Relaxed surfaces of LuNiGe (Pnma)

Miller indices refer to the conventional cell with roughly a = 6.8 Å, b = 4.2 Å, c = 7.2 Å. A slab's termination, or an adsorbate's site, needn't be the most stable one. Unless it was free, the lattice is the bulk crystal's, which may come from another functional.

A (101) slab with CO added as an adsorbate (1 C, 16 Ge, 16 Lu, 16 Ni and 1 O atoms), relaxed in RPBE with the first 24 atoms held:
50
Lattice="8.4326 0 0 0 9.9932 0 0 0 23.2173" pbc="T T F"
Ge 3.162 2.172 6.457
Ge 7.379 2.172 6.457
Lu 1.054 4.175 6.504
Lu 5.27 4.175 6.504
Lu 3.162 9.181 6.476
Lu 7.379 9.181 6.476
Ni 1.054 7.252 6.905
Ni 5.27 7.252 6.905
Ge 3.162 6.2 7.139
Ge 7.379 6.2 7.139
Ni 1.054 1.294 7.231
Ni 5.27 1.294 7.231
Ni 3.162 4.036 8.428
Ni 7.379 4.036 8.428
Ge 1.054 9.115 8.443
Ge 5.27 9.115 8.443
Lu 3.162 1.07 9.321
Lu 7.379 1.07 9.321
Ge 1.054 3.105 9.279
Ge 5.27 3.105 9.279
Ni 3.162 8.118 9.252
Ni 7.379 8.118 9.252
Lu 1.054 6.096 9.384
Lu 5.27 6.096 9.384
Lu 7.383 3.904 11.305
Lu 3.171 3.867 11.366
Ge 3.162 6.881 11.428
Ge 7.384 6.902 11.433
Lu 1.071 8.938 11.4
Lu 5.252 8.934 11.397
Ni 1.023 1.882 11.468
Ni 5.287 1.869 11.47
Ge 7.376 0.844 12.261
Ge 3.138 0.957 12.335
Ni 1.064 5.949 12.29
Ni 5.268 5.972 12.284
Ni 3.161 8.678 13.412
Ge 1.078 3.763 13.474
Ge 5.28 3.789 13.466
Ni 7.379 8.672 13.472
Ni 7.389 2.736 13.759
Ni 3.189 2.778 14.234
Lu 3.176 5.804 14.218
Lu 7.379 5.805 14.201
Ge 1.063 7.796 14.234
Lu 0.993 0.784 14.32
Lu 5.288 0.832 14.253
Ge 5.265 7.825 14.253
C 2.827 1.966 15.728
O 2.174 1.294 16.499

A (101) slab with CO added as an adsorbate (1 C, 16 Ge, 16 Lu, 16 Ni and 1 O atoms), relaxed in RPBE with the first 24 atoms held:
50
Lattice="8.4326 0 0 0 9.9932 0 0 0 23.2173" pbc="T T F"
Ge 3.162 2.172 6.457
Ge 7.379 2.172 6.457
Lu 1.054 4.175 6.504
Lu 5.27 4.175 6.504
Lu 3.162 9.181 6.476
Lu 7.379 9.181 6.476
Ni 1.054 7.252 6.905
Ni 5.27 7.252 6.905
Ge 3.162 6.2 7.139
Ge 7.379 6.2 7.139
Ni 1.054 1.294 7.231
Ni 5.27 1.294 7.231
Ni 3.162 4.036 8.428
Ni 7.379 4.036 8.428
Ge 1.054 9.115 8.443
Ge 5.27 9.115 8.443
Lu 3.162 1.07 9.321
Lu 7.379 1.07 9.321
Ge 1.054 3.105 9.279
Ge 5.27 3.105 9.279
Ni 3.162 8.118 9.252
Ni 7.379 8.118 9.252
Lu 1.054 6.096 9.384
Lu 5.27 6.096 9.384
Lu 7.38 3.907 11.307
Lu 3.163 3.865 11.369
Ge 3.163 6.879 11.432
Ge 7.379 6.903 11.437
Lu 1.075 8.931 11.396
Lu 5.252 8.931 11.396
Ni 1.03 1.882 11.473
Ni 5.296 1.882 11.473
Ge 7.38 0.841 12.257
Ge 3.164 0.945 12.305
Ni 1.063 5.959 12.293
Ni 5.263 5.959 12.293
Ni 3.163 8.7 13.443
Ge 1.064 3.774 13.48
Ge 5.263 3.774 13.478
Ni 7.38 8.677 13.474
Ni 7.38 2.736 13.755
Lu 3.163 5.804 14.221
Lu 7.38 5.812 14.202
Lu 1.038 0.826 14.251
Lu 5.291 0.824 14.251
Ni 3.165 2.757 14.268
Ge 1.062 7.821 14.252
Ge 5.264 7.82 14.252
C 3.185 2.224 15.927
O 3.207 1.979 17.084

A (101) slab (16 Ge, 16 Lu and 16 Ni atoms), relaxed in RPBE with the first 24 atoms held:
48
Lattice="8.4326 0 0 0 9.9932 0 0 0 23.2173" pbc="T T F"
Ge 3.162 2.172 6.457
Ge 7.379 2.172 6.457
Lu 1.054 4.175 6.504
Lu 5.27 4.175 6.504
Lu 3.162 9.181 6.476
Lu 7.379 9.181 6.476
Ni 1.054 7.252 6.905
Ni 5.27 7.252 6.905
Ge 3.162 6.2 7.139
Ge 7.379 6.2 7.139
Ni 1.054 1.294 7.231
Ni 5.27 1.294 7.231
Ni 3.162 4.036 8.428
Ni 7.379 4.036 8.428
Ge 1.054 9.115 8.443
Ge 5.27 9.115 8.443
Lu 3.162 1.07 9.321
Lu 7.379 1.07 9.321
Ge 1.054 3.105 9.279
Ge 5.27 3.105 9.279
Ni 3.162 8.118 9.252
Ni 7.379 8.118 9.252
Lu 1.054 6.096 9.384
Lu 5.27 6.096 9.384
Lu 3.162 3.9 11.334
Lu 7.379 3.899 11.334
Ge 3.162 6.893 11.438
Ge 7.379 6.893 11.438
Lu 1.054 8.929 11.394
Lu 5.271 8.929 11.394
Ni 1.054 1.88 11.469
Ni 5.27 1.88 11.469
Ge 3.162 0.876 12.278
Ge 7.379 0.876 12.278
Ni 1.054 5.956 12.289
Ni 5.27 5.957 12.289
Ni 3.162 8.695 13.474
Ni 7.379 8.696 13.475
Ge 1.054 3.799 13.571
Ge 5.27 3.799 13.571
Ni 3.162 2.734 13.816
Ni 7.379 2.734 13.816
Lu 1.054 0.817 14.244
Lu 5.27 0.817 14.244
Lu 3.162 5.82 14.218
Lu 7.379 5.82 14.218
Ge 1.054 7.82 14.254
Ge 5.27 7.82 14.254
